Relaxed structures from a DFT study of these cases:
- a 2-atom Co cluster on monolayer WS2
- a single Co adatom on monolayer WS2
- a 3-atom Co cluster on monolayer WS2
- a 4-atom Co cluster on monolayer WS2
- a 5-atom Co cluster on monolayer WS2
- a 6-atom Co cluster on monolayer WS2

They can include metastable forms and reference structures, such as a clean host or a free molecule. Learned potentials proposed many of the starting structures, and made any amorphous part.

A slab (Co3S32W16, net moment 5 μB), relaxed in PBEsol:
51
Lattice="12.5852 0 0 6.2926 10.8991 0 0 0 21.4378" pbc="T T F"
S 1.571 0.91 1.936
S 4.753 0.936 1.928
S 9.431 9.039 1.928
S 7.877 0.915 1.953
S 11.006 0.912 1.961
S 3.147 3.649 1.988
S 6.279 3.649 1.985
S 9.423 3.642 1.958
S 12.578 3.637 1.96
S 11.011 6.344 1.953
S 4.708 6.364 2.014
S 7.845 6.361 1.985
S 14.176 6.354 1.98
S 6.279 9.074 1.988
S 12.603 9.072 1.951
S 15.744 9.07 1.98
W 6.302 0 3.509
W 12.583 0.005 3.509
W 4.712 2.719 3.548
W 7.86 2.726 3.532
W 11 2.732 3.524
W 14.153 2.724 3.509
W 9.435 5.454 3.532
W 12.59 5.458 3.53
W 7.867 8.183 3.548
W 11.017 8.166 3.508
W 14.161 8.173 3.543
W 9.487 10.871 3.46
W 15.727 10.891 3.53
W 15.717 5.448 3.576
W 6.286 5.453 3.566
W 17.299 8.188 3.576
S 1.705 0.833 5.044
S 4.728 0.882 5.076
S 7.857 0.904 5.092
S 10.971 0.943 5.124
S 6.291 3.622 5.114
S 9.424 3.642 5.096
S 12.534 3.652 5.124
S 4.714 6.361 5.139
S 7.875 6.365 5.114
S 11.012 6.367 5.092
S 14.139 6.364 5.123
S 9.466 9.088 5.076
S 12.577 9.087 5.083
S 15.716 9.096 5.123
S 3.123 3.604 5.17
S 6.306 9.117 5.17
Co 12.683 0.267 6.203
Co 13.977 2.509 6.201
Co 13.251 1.436 7.971

A slab (Co3S32W16, net moment 5 μB), relaxed in rev-vdW-DF2:
51
Lattice="12.6932 0 0 6.3466 10.9926 0 0 0 21.6218" pbc="T T F"
S 1.585 0.917 1.965
S 4.79 0.941 1.953
S 7.943 0.923 1.975
S 11.102 0.92 1.986
S 3.172 3.677 2.01
S 6.335 3.678 2.005
S 9.507 3.671 1.982
S 12.687 3.666 1.985
S 4.75 6.418 2.029
S 7.915 6.416 2.004
S 11.105 6.4 1.975
S 14.294 6.41 1.998
S 9.514 9.122 1.952
S 15.876 9.149 1.997
S 6.335 9.155 2.009
S 12.708 9.152 1.973
W 6.356 0 3.54
W 12.691 0.004 3.545
W 14.275 2.749 3.546
W 11.111 8.236 3.54
W 9.567 10.965 3.498
W 4.754 2.743 3.577
W 7.928 2.749 3.563
W 11.097 2.754 3.559
W 6.34 5.5 3.592
W 9.516 5.5 3.562
W 12.697 5.506 3.558
W 15.853 5.497 3.599
W 14.282 8.243 3.57
W 7.935 8.252 3.577
W 17.446 8.256 3.599
W 15.86 10.984 3.558
S 1.711 0.844 5.093
S 4.771 0.893 5.118
S 7.926 0.912 5.131
S 9.506 3.672 5.137
S 11.107 6.421 5.131
S 9.545 9.162 5.118
S 12.686 9.164 5.122
S 11.062 0.948 5.166
S 3.159 3.644 5.206
S 6.345 3.655 5.151
S 12.643 3.687 5.167
S 4.754 6.416 5.172
S 7.941 6.418 5.151
S 14.263 6.419 5.158
S 6.357 9.184 5.204
S 15.852 9.171 5.158
Co 12.787 0.274 6.287
Co 14.096 2.534 6.282
Co 13.307 1.483 8.075

A slab (Co4S32W16, net moment 6 μB), relaxed in r2SCAN+rVV10:
52
Lattice="12.6804 0 0 6.3402 10.9816 0 0 0 21.6" pbc="T T F"
S 1.583 0.914 1.992
S 4.761 0.921 2.002
S 7.929 0.921 2.008
S 11.096 0.9 1.992
S 3.182 3.661 2.005
S 6.344 3.655 2.01
S 9.508 3.653 2.001
S 12.694 3.659 1.981
S 4.746 6.402 2.012
S 7.909 6.413 2.003
S 11.108 6.411 1.973
S 14.273 6.401 2.003
S 6.331 9.149 2.005
S 15.848 9.143 2.012
S 9.492 9.163 1.976
S 12.703 9.165 1.99
W 11.108 2.737 3.539
W 9.514 5.501 3.534
W 12.683 5.48 3.524
W 11.092 8.265 3.522
W 3.169 0.001 3.553
W 6.344 0.003 3.566
W 1.599 2.745 3.554
W 4.758 2.743 3.573
W 7.922 2.743 3.577
W 3.164 5.475 3.575
W 6.327 5.481 3.568
W 4.751 8.231 3.574
W 7.922 8.248 3.562
W 14.256 8.23 3.573
W 6.339 10.98 3.562
W 15.85 10.979 3.567
S 1.591 0.914 5.118
S 4.753 0.91 5.125
S 7.928 0.912 5.134
S 11.097 0.916 5.119
S 3.168 3.651 5.137
S 6.341 3.657 5.14
S 9.552 3.677 5.118
S 4.749 6.401 5.136
S 7.921 6.402 5.122
S 11.062 6.476 5.11
S 12.667 9.148 5.119
S 15.845 9.149 5.131
S 6.339 9.156 5.129
S 9.517 9.16 5.115
S 12.678 3.607 5.17
S 14.26 6.4 5.186
Co 12.555 5.462 6.117
Co 10.488 4.372 7.076
Co 8.661 5.83 7.159
Co 10.853 6.585 7.359

A slab (Co4S32W16, net moment 4 μB), relaxed in r2SCAN+rVV10:
52
Lattice="12.6804 0 0 6.3402 10.9816 0 0 0 21.6" pbc="T T F"
S 6.344 3.663 1.937
S 1.587 0.916 2.004
S 4.755 0.886 1.982
S 7.927 0.867 1.984
S 11.093 0.896 1.995
S 3.144 3.675 1.981
S 9.547 3.664 1.963
S 12.699 3.673 2.004
S 4.714 6.431 1.984
S 7.947 6.436 1.963
S 11.117 6.418 2.019
S 14.25 6.409 2.029
S 12.675 9.137 2.029
S 15.844 9.147 2.026
S 6.323 9.159 1.995
S 9.53 9.161 2.003
W 4.738 2.735 3.476
W 7.955 2.719 3.485
W 6.333 5.53 3.485
W 9.508 5.49 3.52
W 0 0 3.567
W 3.168 0.007 3.571
W 9.514 0.001 3.582
W 1.59 2.74 3.571
W 11.12 2.731 3.55
W 12.677 5.477 3.595
W 15.846 5.487 3.577
W 4.757 8.239 3.581
W 11.082 8.24 3.594
W 14.261 8.234 3.595
W 7.925 8.265 3.55
W 12.675 10.98 3.576
S 6.335 3.658 4.993
S 1.587 0.916 5.136
S 7.918 0.934 5.148
S 11.107 0.914 5.132
S 9.552 3.59 5.132
S 12.686 3.641 5.141
S 4.768 6.39 5.148
S 7.886 6.477 5.132
S 6.344 9.162 5.132
S 9.497 9.165 5.141
S 15.854 9.153 5.148
S 4.764 0.91 5.182
S 3.17 3.671 5.182
S 11.059 6.386 5.17
S 14.265 6.399 5.151
S 12.674 9.155 5.151
Co 4.898 2.828 6.073
Co 9.258 5.345 6.168
Co 7.823 2.961 6.281
Co 6.476 5.294 6.281

A slab (Co4S32W16, net moment 6 μB), relaxed in r2SCAN+rVV10:
52
Lattice="12.6804 0 0 6.3402 10.9816 0 0 0 21.6" pbc="T T F"
S 1.594 0.92 1.996
S 4.746 0.92 1.996
S 7.934 0.94 1.965
S 11.086 0.94 1.965
S 3.17 3.65 1.996
S 6.333 3.656 2.025
S 9.51 3.667 2.031
S 12.688 3.656 2.025
S 4.781 6.401 1.965
S 7.931 6.403 2.031
S 11.09 6.403 2.031
S 14.24 6.401 1.965
S 6.357 9.131 1.965
S 12.664 9.131 1.965
S 9.51 9.16 2.025
S 15.851 9.151 1.953
W 9.51 0 3.523
W 15.851 5.537 3.515
W 4.755 8.236 3.523
W 14.265 8.236 3.523
W 12.72 10.959 3.515
W 18.981 10.959 3.515
W 3.17 0.019 3.563
W 1.602 2.736 3.563
W 4.739 2.736 3.563
W 7.922 2.731 3.58
W 11.099 2.731 3.58
W 6.327 5.495 3.58
W 9.51 5.491 3.598
W 12.694 5.495 3.58
W 7.915 8.246 3.58
W 11.106 8.246 3.58
S 7.944 0.885 5.109
S 11.077 0.885 5.109
S 9.511 3.647 5.146
S 4.739 6.437 5.109
S 7.913 6.413 5.146
S 11.107 6.413 5.146
S 14.282 6.437 5.109
S 6.305 9.15 5.109
S 12.715 9.15 5.109
S 15.85 9.151 5.079
S 1.453 0.839 5.168
S 4.886 0.84 5.167
S 6.328 3.654 5.181
S 12.693 3.653 5.182
S 3.17 3.812 5.168
S 9.51 9.166 5.182
Co 3.169 0.294 6.247
Co 1.838 2.599 6.246
Co 4.502 2.599 6.246
Co 3.175 1.83 8.036

A slab (Co4S32W16, net moment 6 μB), relaxed in r2SCAN+rVV10:
52
Lattice="12.6804 0 0 6.3402 10.9816 0 0 0 21.6" pbc="T T F"
S 1.584 0.915 1.975
S 4.768 0.896 1.978
S 7.927 0.894 2.009
S 11.084 0.894 1.98
S 3.16 3.681 1.978
S 6.336 3.658 1.987
S 9.513 3.659 1.987
S 12.69 3.681 1.979
S 4.738 6.418 2.009
S 7.925 6.409 1.987
S 11.113 6.416 2.009
S 14.265 6.412 2.027
S 9.533 9.149 1.979
S 12.685 9.148 2.027
S 15.846 9.149 2.028
S 6.316 9.152 1.98
W -0.001 -0.001 3.544
W 4.727 2.729 3.533
W 7.925 2.733 3.535
W 11.123 2.729 3.533
W 14.265 2.748 3.54
W 6.33 5.497 3.535
W 9.521 5.497 3.535
W 7.925 8.268 3.533
W 9.513 10.98 3.54
W 6.335 0.005 3.58
W 9.517 0.004 3.583
W 3.172 5.484 3.579
W 12.679 5.483 3.581
W 4.762 8.239 3.583
W 11.088 8.239 3.581
W 14.266 8.236 3.595
S 1.587 0.916 5.099
S 4.733 0.914 5.119
S 11.117 0.916 5.121
S 3.159 3.642 5.119
S 6.249 3.608 5.133
S 9.602 3.607 5.133
S 12.691 3.641 5.119
S 14.266 6.396 5.147
S 7.925 6.512 5.133
S 6.352 9.169 5.121
S 9.499 9.171 5.119
S 12.672 9.156 5.147
S 15.858 9.155 5.149
S 7.924 0.931 5.17
S 4.768 6.397 5.17
S 11.081 6.398 5.17
Co 7.926 3.022 6.247
Co 6.581 5.352 6.248
Co 9.271 5.353 6.245
Co 7.928 4.577 7.996

A slab (Co4S32W16, net moment 4 μB), relaxed in PBEsol:
52
Lattice="12.5852 0 0 6.2926 10.8991 0 0 0 21.4378" pbc="T T F"
S 7.865 0.848 1.947
S 6.291 3.632 1.911
S 9.477 3.633 1.928
S 4.667 6.387 1.947
S 7.885 6.391 1.928
S 1.575 0.909 1.972
S 4.723 0.878 1.954
S 11.008 0.886 1.962
S 3.122 3.651 1.954
S 12.609 3.65 1.972
S 11.036 6.372 1.988
S 14.142 6.361 2.005
S 6.272 9.091 1.962
S 9.465 9.094 1.972
S 12.58 9.067 2.005
S 15.72 9.076 1.997
W 7.897 2.684 3.449
W 6.273 5.497 3.449
W -0.001 0 3.538
W 3.143 0.009 3.546
W 1.579 2.717 3.546
W 4.699 2.713 3.459
W 11.04 2.712 3.519
W 9.44 5.45 3.489
W 7.869 8.205 3.519
W 6.293 0 3.555
W 9.44 0 3.555
W 3.147 5.449 3.555
W 12.579 5.437 3.573
W 4.72 8.175 3.554
W 10.998 8.175 3.573
W 14.154 8.172 3.575
S 6.311 3.644 4.956
S 1.572 0.907 5.114
S 7.86 0.929 5.14
S 11.023 0.909 5.106
S 9.488 3.561 5.098
S 12.589 3.612 5.119
S 4.734 6.343 5.14
S 7.828 6.437 5.097
S 14.157 6.35 5.134
S 6.298 9.091 5.106
S 9.422 9.096 5.119
S 12.578 9.085 5.134
S 15.739 9.087 5.128
S 4.727 0.902 5.154
S 3.145 3.642 5.153
S 10.965 6.331 5.159
Co 4.883 2.819 6.069
Co 9.194 5.308 6.116
Co 7.786 2.936 6.165
Co 6.436 5.275 6.165

A slab (Co4S32W16, net moment 4 μB), relaxed in rev-vdW-DF2:
52
Lattice="12.6932 0 0 6.3466 10.9926 0 0 0 21.6218" pbc="T T F"
S 6.346 3.664 1.941
S 1.587 0.916 1.991
S 4.763 0.89 1.976
S 7.932 0.864 1.971
S 11.104 0.897 1.982
S 3.152 3.68 1.976
S 9.554 3.665 1.956
S 12.714 3.679 1.991
S 4.714 6.438 1.971
S 7.951 6.442 1.956
S 11.127 6.424 2.009
S 14.266 6.415 2.021
S 12.688 9.147 2.021
S 6.329 9.168 1.982
S 9.543 9.171 1.991
S 15.856 9.154 2.014
W 4.739 2.736 3.495
W 7.964 2.71 3.489
W 6.329 5.542 3.489
W 9.52 5.497 3.525
W -0.001 0 3.567
W 3.169 0.008 3.572
W 6.346 0 3.583
W 9.522 -0.001 3.581
W 1.591 2.74 3.572
W 11.134 2.735 3.551
W 3.173 5.496 3.583
W 12.688 5.484 3.598
W 4.76 8.247 3.581
W 11.093 8.247 3.598
W 14.275 8.242 3.599
W 7.936 8.275 3.551
S 6.362 3.673 5.013
S 1.586 0.915 5.149
S 11.117 0.914 5.144
S 9.57 3.592 5.146
S 7.896 6.492 5.146
S 6.35 9.17 5.144
S 4.766 0.906 5.191
S 7.929 0.929 5.176
S 12.699 3.645 5.155
S 3.167 3.674 5.191
S 4.769 6.403 5.176
S 11.069 6.391 5.193
S 14.278 6.406 5.168
S 9.506 9.175 5.155
S 12.687 9.162 5.168
S 15.872 9.164 5.162
Co 4.921 2.841 6.132
Co 7.852 2.961 6.243
Co 6.49 5.319 6.243
Co 9.274 5.355 6.183

A slab (Co4S32W16, net moment 4 μB), relaxed in PBEsol:
52
Lattice="12.5852 0 0 6.2926 10.8991 0 0 0 21.4378" pbc="T T F"
S 4.732 6.364 1.947
S 1.579 0.905 1.969
S 4.717 0.905 1.976
S 7.868 0.914 1.964
S 11.006 0.917 1.96
S 3.148 3.642 1.954
S 6.303 3.634 1.963
S 9.439 3.631 1.977
S 12.573 3.637 1.962
S 7.872 6.352 1.967
S 11.009 6.354 1.972
S 14.143 6.364 1.951
S 6.298 9.079 1.955
S 9.441 9.068 1.961
S 12.579 9.081 1.962
S 15.73 9.086 1.957
W 9.439 0.001 3.531
W 4.722 2.738 3.504
W 7.864 2.714 3.542
W 11.015 2.716 3.542
W 14.153 2.738 3.5
W 9.439 5.447 3.542
W 6.288 5.453 3.529
W 12.591 5.45 3.535
W 15.731 5.476 3.516
W 4.721 8.175 3.523
W 7.861 8.173 3.531
W 11.018 8.175 3.537
W 14.157 8.175 3.527
W 9.438 10.874 3.515
W 12.602 10.894 3.539
W 18.86 10.893 3.529
S 7.876 0.903 5.108
S 11.005 0.902 5.104
S 9.44 3.628 5.106
S 12.574 3.644 5.146
S 3.144 3.716 5.119
S 6.31 3.652 5.141
S 4.718 6.366 5.092
S 7.859 6.357 5.1
S 11.018 6.356 5.103
S 14.161 6.366 5.095
S 9.435 9.037 5.139
S 6.287 9.078 5.096
S 12.592 9.077 5.103
S 15.733 9.08 5.091
S 1.505 0.879 5.153
S 4.784 0.878 5.177
Co 3.133 0.044 6.126
Co 1.658 2.703 6.133
Co 4.646 2.725 6.131
Co 3.177 1.702 7.513

A slab (Co4S32W16, net moment 4 μB), relaxed in rev-vdW-DF2:
52
Lattice="12.6932 0 0 6.3466 10.9926 0 0 0 21.6218" pbc="T T F"
S 1.576 0.91 1.955
S 4.772 0.909 1.955
S 7.95 0.941 1.975
S 11.09 0.941 1.975
S 3.173 3.677 1.955
S 6.374 3.68 1.999
S 9.519 3.673 2.033
S 12.665 3.681 1.998
S 4.79 6.414 1.974
S 7.941 6.408 2.032
S 11.098 6.408 2.033
S 14.249 6.413 1.975
S 6.361 9.134 1.974
S 9.52 9.128 1.999
S 12.679 9.133 1.975
S 15.866 9.161 1.971
W 4.772 2.755 3.512
W 14.267 2.756 3.512
W 15.867 5.535 3.531
W 9.521 10.978 3.512
W 12.727 10.973 3.531
W 19.007 10.974 3.531
W 9.52 0.002 3.551
W 7.929 2.746 3.596
W 11.111 2.747 3.595
W 6.343 5.493 3.595
W 9.519 5.496 3.614
W 12.696 5.493 3.596
W 4.762 8.243 3.55
W 7.934 8.249 3.595
W 11.105 8.249 3.596
W 14.278 8.243 3.551
S 1.504 0.869 5.099
S 4.844 0.867 5.1
S 7.941 0.896 5.138
S 11.1 0.897 5.137
S 3.173 3.761 5.1
S 4.746 6.429 5.138
S 14.293 6.428 5.138
S 6.326 9.164 5.137
S 12.714 9.164 5.138
S 15.867 9.16 5.122
S 6.315 3.646 5.212
S 12.723 3.646 5.212
S 9.52 3.654 5.178
S 7.924 6.418 5.178
S 11.115 6.418 5.179
S 9.52 9.196 5.212
Co 3.174 0.3 6.214
Co 1.845 2.599 6.214
Co 4.499 2.598 6.213
Co 3.17 1.833 7.953

A slab (Co5S32W16, net moment 11 μB), relaxed in r2SCAN+rVV10:
53
Lattice="12.6804 0 0 6.3402 10.9816 0 0 0 21.6" pbc="T T F"
S 1.586 0.922 2.003
S 4.756 0.922 2.002
S 7.932 0.916 2.008
S 11.091 0.918 2.009
S 3.171 3.652 1.995
S 6.346 3.656 2.008
S 9.509 3.656 2.012
S 12.676 3.656 2.007
S 4.763 6.395 1.987
S 7.928 6.402 2.002
S 11.093 6.401 2.001
S 14.258 6.395 1.986
S 6.348 9.16 1.994
S 9.51 9.153 1.994
S 12.674 9.159 1.994
S 15.852 9.168 1.99
W 3.169 5.489 3.541
W 4.75 8.229 3.532
W 14.271 8.229 3.531
W 3.17 -0.001 3.563
W 6.339 0.01 3.561
W 9.509 0.001 3.578
W 12.681 0.01 3.562
W 4.755 2.748 3.567
W 7.925 2.742 3.575
W 11.092 2.745 3.573
W 14.266 2.749 3.567
W 6.343 5.487 3.565
W 9.509 5.488 3.567
W 12.676 5.488 3.565
W 7.933 8.234 3.556
W 11.086 8.234 3.555
S 1.589 0.917 5.127
S 4.752 0.916 5.128
S 7.922 0.91 5.141
S 11.098 0.913 5.139
S 3.171 3.676 5.123
S 6.339 3.663 5.134
S 9.51 3.663 5.136
S 12.682 3.663 5.133
S 4.751 6.405 5.129
S 7.926 6.408 5.129
S 11.095 6.409 5.129
S 14.271 6.406 5.128
S 6.333 9.148 5.106
S 12.688 9.148 5.104
S 15.851 9.14 5.138
S 9.511 9.152 5.126
Co 5.554 8.758 7.169
Co 13.467 8.762 7.168
Co 4.38 6.723 7.288
Co 14.637 6.723 7.289
Co 15.85 8.728 7.345

A slab (Co5S32W16, net moment 9 μB), relaxed in r2SCAN+rVV10:
53
Lattice="12.6804 0 0 6.3402 10.9816 0 0 0 21.6" pbc="T T F"
S 1.571 0.94 2.016
S 4.751 0.919 1.989
S 7.928 0.915 2.016
S 11.097 0.935 2.034
S 3.164 3.649 1.997
S 9.502 3.628 2.019
S 6.347 3.651 2.005
S 12.671 3.668 2.039
S 4.764 6.409 1.987
S 7.919 6.413 1.99
S 11.1 6.366 1.981
S 14.261 6.372 1.959
S 6.354 9.169 2.006
S 9.493 9.167 1.981
S 12.691 9.158 1.956
S 15.892 9.182 1.967
W 3.173 5.481 3.54
W 9.487 5.471 3.544
W 11.096 8.223 3.496
W 14.305 8.22 3.484
W 12.666 10.976 3.535
W 3.168 0.014 3.555
W 12.682 0.007 3.583
W 4.754 2.747 3.562
W 7.905 2.735 3.589
W 11.079 2.761 3.603
W 14.273 2.765 3.587
W 6.34 5.49 3.556
W 12.694 5.512 3.563
W 4.765 8.242 3.552
W 7.927 8.238 3.564
W 15.848 10.974 3.576
S 1.59 0.922 5.138
S 4.731 0.919 5.149
S 11.09 0.913 5.145
S 3.183 3.68 5.134
S 6.325 3.666 5.133
S 9.487 3.67 5.149
S 4.758 6.407 5.106
S 7.919 6.405 5.121
S 10.994 6.442 5.149
S 14.341 6.456 5.146
S 12.724 9.021 5.078
S 6.344 9.147 5.13
S 15.847 9.135 5.103
S 9.558 9.168 5.111
S 7.896 0.879 5.171
S 12.682 3.686 5.198
Co 12.689 5.731 6.221
Co 12.498 10.729 6.256
Co 12.649 8.264 7.157
Co 10.617 9.357 7.184
Co 10.973 6.858 7.418

A slab (Co5S32W16, net moment 7 μB), relaxed in r2SCAN+rVV10:
53
Lattice="12.6804 0 0 6.3402 10.9816 0 0 0 21.6" pbc="T T F"
S 1.575 0.893 1.982
S 4.759 0.918 1.988
S 7.937 0.89 1.986
S 11.097 0.885 2.005
S 3.186 3.68 1.989
S 6.325 3.682 1.986
S 9.504 3.657 1.966
S 12.692 3.657 1.974
S 4.751 6.414 2.038
S 7.9 6.423 2.004
S 11.098 6.418 1.974
S 14.284 6.417 2.011
S 6.331 9.146 2.034
S 15.856 9.144 2.038
S 9.486 9.154 1.982
S 12.705 9.155 1.989
W 3.168 -0.001 3.547
W 1.613 2.725 3.533
W 7.899 2.731 3.525
W 11.1 2.727 3.511
W 9.496 5.504 3.511
W 12.685 5.493 3.519
W 11.092 8.271 3.533
W 0.005 0.003 3.583
W 6.342 -0.001 3.554
W 9.509 0.002 3.586
W 4.756 2.748 3.554
W 6.341 5.489 3.586
W 15.844 5.484 3.589
W 7.93 8.24 3.582
W 14.256 8.234 3.589
W 17.434 8.235 3.607
S 1.607 0.916 5.122
S 4.754 0.914 5.108
S 7.913 0.926 5.122
S 3.174 3.641 5.125
S 6.343 3.645 5.122
S 9.454 3.628 5.062
S 12.759 3.609 5.117
S 11.091 6.5 5.117
S 9.522 9.17 5.122
S 12.665 9.165 5.125
S 11.099 0.931 5.179
S 4.752 6.395 5.155
S 7.94 6.401 5.179
S 14.233 6.387 5.18
S 6.351 9.157 5.153
S 15.839 9.154 5.155
Co 12.416 5.338 6.199
Co 11.086 2.994 6.266
Co 9.722 5.358 6.267
Co 9.219 3.492 7.66
Co 11.162 4.614 8.06

A slab (Co5S32W16, net moment 7 μB), relaxed in r2SCAN+rVV10:
53
Lattice="12.6804 0 0 6.3402 10.9816 0 0 0 21.6" pbc="T T F"
S 9.513 3.662 1.898
S 11.098 0.849 1.969
S 1.589 0.898 1.995
S 4.763 0.92 2.019
S 7.926 0.876 1.989
S 3.193 3.673 2.021
S 6.307 3.68 1.989
S 12.732 3.667 1.962
S 4.729 6.407 2.043
S 7.869 6.441 1.969
S 11.127 6.448 1.962
S 14.277 6.413 2.042
S 6.324 9.142 2.024
S 15.839 9.128 2.043
S 9.498 9.163 1.995
S 12.702 9.165 2.021
W 11.132 2.706 3.446
W 9.495 5.542 3.446
W 7.911 2.737 3.475
W 12.663 5.481 3.536
W 3.17 0 3.57
W 6.342 0.007 3.587
W 1.613 2.724 3.558
W 4.762 2.743 3.587
W 6.337 5.494 3.579
W 15.84 5.476 3.614
W 7.923 8.244 3.573
W 14.247 8.234 3.614
W 17.428 8.232 3.605
W 11.091 8.271 3.558
W 6.345 10.976 3.573
W 15.852 10.977 3.579
S 9.548 3.682 4.882
S 1.595 0.906 5.133
S 4.754 0.914 5.143
S 12.713 3.573 5.139
S 11.036 6.478 5.139
S 6.348 9.156 5.149
S 9.507 9.165 5.133
S 7.946 0.947 5.156
S 11.096 0.925 5.151
S 3.173 3.638 5.156
S 6.378 3.663 5.156
S 4.754 6.399 5.161
S 7.934 6.402 5.151
S 14.21 6.374 5.192
S 12.662 9.165 5.155
S 15.844 9.154 5.161
Co 12.328 5.287 6.195
Co 8.263 2.94 6.32
Co 10.942 2.941 6.251
Co 9.603 5.26 6.252
Co 9.678 3.757 8.022

A slab (Co5S32W16, net moment 7 μB), relaxed in r2SCAN+rVV10:
53
Lattice="12.6804 0 0 6.3402 10.9816 0 0 0 21.6" pbc="T T F"
S 6.341 9.132 1.922
S 1.628 0.946 1.968
S 4.773 0.921 2.005
S 7.906 0.919 2.003
S 11.052 0.945 1.968
S 3.17 3.669 2.022
S 6.338 3.655 2.014
S 9.51 3.665 2.015
S 12.681 3.663 2.023
S 4.747 6.383 1.995
S 7.933 6.377 1.989
S 11.105 6.4 2.02
S 14.259 6.399 2.022
S 9.542 9.148 1.977
S 12.68 9.147 2.017
S 15.82 9.146 1.98
W 12.679 0.023 3.452
W 7.948 8.228 3.485
W 17.416 8.236 3.494
W 9.522 10.973 3.547
W 15.835 10.975 3.547
W 1.587 2.749 3.581
W 4.753 2.744 3.58
W 7.925 2.744 3.575
W 11.088 2.75 3.578
W 6.343 5.493 3.569
W 9.519 5.494 3.577
W 12.679 5.486 3.592
W 15.841 5.499 3.584
W 11.095 8.225 3.577
W 14.264 8.225 3.577
W 12.678 10.98 3.58
S 6.361 9.22 4.992
S 1.57 0.862 5.101
S 4.747 0.911 5.133
S 7.93 0.914 5.131
S 11.107 0.869 5.103
S 3.171 3.663 5.145
S 6.342 3.66 5.134
S 9.508 3.663 5.143
S 12.679 3.652 5.145
S 12.68 9.145 5.14
S 4.772 6.424 5.151
S 7.915 6.411 5.156
S 11.091 6.407 5.15
S 14.265 6.408 5.153
S 9.525 9.171 5.192
S 15.834 9.176 5.187
Co 7.814 8.332 6.148
Co 4.885 8.384 6.164
Co 7.428 10.536 6.919
Co 17.809 10.579 6.967
Co 6.321 8.782 8.051

A slab (Co5S32W16, net moment 9 μB), relaxed in r2SCAN+rVV10:
53
Lattice="12.6804 0 0 6.3402 10.9816 0 0 0 21.6" pbc="T T F"
S 1.58 0.901 1.993
S 4.759 0.892 1.976
S 7.939 0.92 1.993
S 11.094 0.925 2.004
S 3.182 3.67 1.963
S 6.367 3.676 1.984
S 9.519 3.663 2.009
S 12.675 3.671 2
S 4.747 6.408 2.015
S 7.915 6.406 2.017
S 11.085 6.412 2
S 14.27 6.414 1.989
S 6.331 9.138 2.009
S 9.5 9.139 2.003
S 12.678 9.141 1.986
S 15.858 9.16 2.001
W 4.78 2.737 3.515
W 1.6 2.751 3.532
W 15.833 5.48 3.535
W 12.694 10.97 3.542
W 9.513 0.007 3.568
W 7.931 2.746 3.565
W 11.098 2.748 3.575
W 6.33 5.479 3.577
W 9.508 5.492 3.572
W 12.682 5.508 3.557
W 7.918 8.235 3.578
W 11.094 8.238 3.564
W 17.416 8.243 3.576
W 14.273 8.251 3.553
W 9.511 10.972 3.552
W 19.006 10.974 3.56
S 1.568 0.924 5.111
S 4.771 0.915 5.097
S 7.923 0.914 5.122
S 11.096 0.918 5.136
S 3.212 3.588 5.118
S 6.33 3.644 5.122
S 9.511 3.661 5.136
S 12.722 3.682 5.129
S 7.919 6.401 5.136
S 11.092 6.41 5.13
S 6.329 9.152 5.137
S 9.512 9.157 5.134
S 12.685 9.157 5.12
S 15.84 9.16 5.137
S 4.744 6.404 5.189
S 14.215 6.445 5.179
Co 15.735 5.365 6.14
Co 4.003 1.046 7.173
Co 1.747 1.577 7.204
Co 13.762 4.036 7.152
Co 3.221 3.329 7.43

A slab (Co5S32W16, net moment 7 μB), relaxed in r2SCAN+rVV10:
53
Lattice="12.6804 0 0 6.3402 10.9816 0 0 0 21.6" pbc="T T F"
S 1.576 0.893 1.982
S 4.76 0.918 1.987
S 7.936 0.889 1.983
S 11.097 0.884 2.002
S 3.185 3.679 1.99
S 6.323 3.682 1.983
S 9.504 3.657 1.963
S 12.693 3.657 1.972
S 4.75 6.414 2.038
S 7.899 6.423 2.001
S 11.098 6.419 1.972
S 14.285 6.417 2.012
S 6.33 9.146 2.034
S 15.855 9.143 2.038
S 9.486 9.155 1.982
S 12.704 9.155 1.989
W 3.169 0 3.547
W 1.612 2.723 3.534
W 7.899 2.73 3.522
W 11.101 2.728 3.509
W 9.498 5.505 3.509
W 12.687 5.494 3.519
W 11.09 8.271 3.534
W 0.006 0.004 3.583
W 6.344 0 3.554
W 9.51 0.003 3.586
W 4.757 2.748 3.554
W 6.343 5.489 3.585
W 15.845 5.485 3.591
W 4.754 8.236 3.607
W 7.932 8.239 3.583
W 14.258 8.234 3.59
S 1.606 0.916 5.124
S 4.754 0.914 5.109
S 7.913 0.927 5.123
S 3.174 3.64 5.127
S 6.344 3.645 5.123
S 9.45 3.626 5.064
S 12.757 3.61 5.118
S 11.09 6.497 5.118
S 9.521 9.169 5.124
S 12.664 9.165 5.127
S 11.098 0.933 5.179
S 4.753 6.394 5.157
S 7.942 6.399 5.178
S 14.232 6.387 5.182
S 6.351 9.158 5.154
S 15.839 9.155 5.157
Co 12.408 5.334 6.212
Co 11.086 2.983 6.259
Co 9.712 5.364 6.26
Co 9.174 3.465 7.601
Co 11.12 4.591 8.067
